Relaxed crystal structures

SrTi2N3 (Immm), relaxed in r2SCAN:
{"group": "Immm", "cell": {"a": 3.458, "b": 4.194, "c": 10.403}, "sites": [["Sr", "2a", 0, 0, 0], ["N", "2c", 0.5, 0.5, 0], ["Ti", "4i", 0, 0, 0.312], ["N", "4j", 0.5, 0, 0.2102]]}

CaZnN (P4/nmm), relaxed in r2SCAN:
{"group": "P4/nmm", "origin": 2, "cell": {"a": 3.461, "c": 7.83}, "sites": [["Ca", "2c", 0.25, 0.25, 0.6473], ["Zn", "2c", 0.25, 0.25, 0.0916], ["N", "2c", 0.25, 0.25, 0.3314]]}

Ti2Bi2N (P-3m1), relaxed in r2SCAN:
{"group": "P-3m1", "cell": {"a": 3.262, "c": 11.077}, "sites": [["N", "1a", 0, 0, 0], ["Ti", "2d", "1/3", "2/3", 0.0906], ["Bi", "2d", "2/3", "1/3", 0.3105]]}

CaZnN (P4/nmm), relaxed in PBEsol:
{"group": "P4/nmm", "origin": 2, "cell": {"a": 3.429, "c": 7.765}, "sites": [["Ca", "2c", 0.25, 0.25, 0.648], ["Zn", "2c", 0.25, 0.25, 0.0904], ["N", "2c", 0.25, 0.25, 0.3322]]}
